Relaxed surfaces of CaGa2 (P6/mmm)

Miller indices refer to the conventional cell with roughly a = 4.2 Å, c = 4.4 Å. A slab's termination, or an adsorbate's site, needn't be the most stable one. Unless it was free, the lattice is the bulk crystal's, which may come from another functional.

A (0001) slab (2 Ca and 4 Ga atoms), relaxed in RPBE with the first 3 atoms held:
6
Lattice="4.3583 0 0 -2.1792 3.7744 0 0 0 21.6672" pbc="T T F"
Ga 2.179 1.258 6.511
Ga 0 2.516 6.511
Ca 0 0 8.476
Ga 2.179 1.258 10.691
Ga 0 2.516 10.691
Ca 0 0 12.627

A (0001) slab with H added as an adsorbate (6 Ca, 12 Ga and 1 H atoms), relaxed in RPBE with the first 9 atoms held:
19
Lattice="0 7.5489 0 -6.5375 3.7744 0 0 0 21.6672" pbc="T T F"
Ga -2.179 1.258 6.511
Ga -4.358 2.516 6.511
Ga 0 2.516 6.511
Ga -4.358 5.033 6.511
Ga 0 5.033 6.511
Ga -2.179 6.291 6.511
Ca 0 0 8.476
Ca -2.179 3.774 8.476
Ca -4.358 7.549 8.476
Ga -2.179 1.258 10.279
Ga -4.358 5.033 10.496
Ga 0 5.033 10.496
Ga -4.398 2.539 10.866
Ga -2.179 6.245 10.866
Ga -6.498 6.314 10.866
Ca -0.246 0.142 12.651
Ca -2.179 3.49 12.651
Ca -4.112 7.691 12.651
H -2.179 1.258 13.709

A (0001) slab with H added as an adsorbate (6 Ca, 12 Ga and 1 H atoms), relaxed in RPBE with the first 9 atoms held:
19
Lattice="0 7.5489 0 -6.5375 3.7744 0 0 0 21.6672" pbc="T T F"
Ga -2.179 1.258 6.511
Ga -4.358 2.516 6.511
Ga 0 2.516 6.511
Ga -4.358 5.033 6.511
Ga 0 5.033 6.511
Ga -2.179 6.291 6.511
Ca 0 0 8.476
Ca -2.179 3.774 8.476
Ca -4.358 7.549 8.476
Ga -2.156 1.245 10.463
Ga -4.382 2.53 10.463
Ga -4.353 5.041 10.85
Ga -0.005 5.023 10.85
Ga -6.533 6.3 10.85
Ga -2.185 6.282 10.85
Ca 0 0 12.601
Ca -2.32 3.53 12.717
Ca -4.217 7.793 12.717
H -3.269 1.887 13.987

A (0001) slab (6 Ca and 12 Ga atoms), relaxed in RPBE with the first 9 atoms held:
18
Lattice="0 7.5489 0 -6.5375 3.7744 0 0 0 21.6672" pbc="T T F"
Ga -2.179 1.258 6.511
Ga -4.358 2.516 6.511
Ga 0 2.516 6.511
Ga -4.358 5.033 6.511
Ga 0 5.033 6.511
Ga -2.179 6.291 6.511
Ca 0 0 8.476
Ca -2.179 3.774 8.476
Ca -4.358 7.549 8.476
Ga -2.179 1.258 10.394
Ga -4.358 5.033 10.385
Ga 0 5.033 10.385
Ga -4.359 2.517 10.895
Ga 0.001 2.517 10.895
Ga -2.179 6.29 10.895
Ca -0.002 0.001 12.571
Ca -2.179 3.772 12.571
Ca -4.356 7.55 12.571
